Relaxed surfaces of Bi2TeSe2 (R-3m)

Miller indices refer to the conventional cell with roughly a = 4.3 Å, c = 31.7 Å. A slab's termination, or an adsorbate's site, needn't be the most stable one. Unless it was free, the lattice is the bulk crystal's, which may come from another functional.

A (0001) slab (4 Bi, 4 Se and 2 Te atoms), relaxed in r2SCAN+rVV10:
10
Lattice="4.1724 0 0 -2.0862 3.6134 0 0 0 31.2235" pbc="T T F"
Se 0 0 6.88
Bi 2.086 1.204 8.411
Te 0 2.409 10.557
Bi 0 0 12.696
Se 2.086 1.204 14.236
Se 0 2.409 16.987
Bi 0 0 18.527
Te 2.086 1.204 20.667
Bi 0 2.409 22.813
Se 0 0 24.344

A (0001) slab (6 Bi, 6 Se and 3 Te atoms), relaxed in r2SCAN+rVV10 with the first 5 atoms held:
15
Lattice="4.1724 0 0 -2.0862 3.6134 0 0 0 40.8191" pbc="T T F"
Se 0 2.409 16.826
Bi 0 0 18.322
Te 2.086 1.204 20.41
Bi 0 2.409 22.497
Se 0 0 23.994
Se 0 0 6.694
Bi 2.086 1.204 8.226
Te 0 2.409 10.374
Bi 0 0 12.517
Se 2.086 1.204 14.057
Se 2.086 1.204 26.762
Bi 0 2.409 28.302
Te 0 0 30.445
Bi 2.086 1.204 32.593
Se 0 2.409 34.125
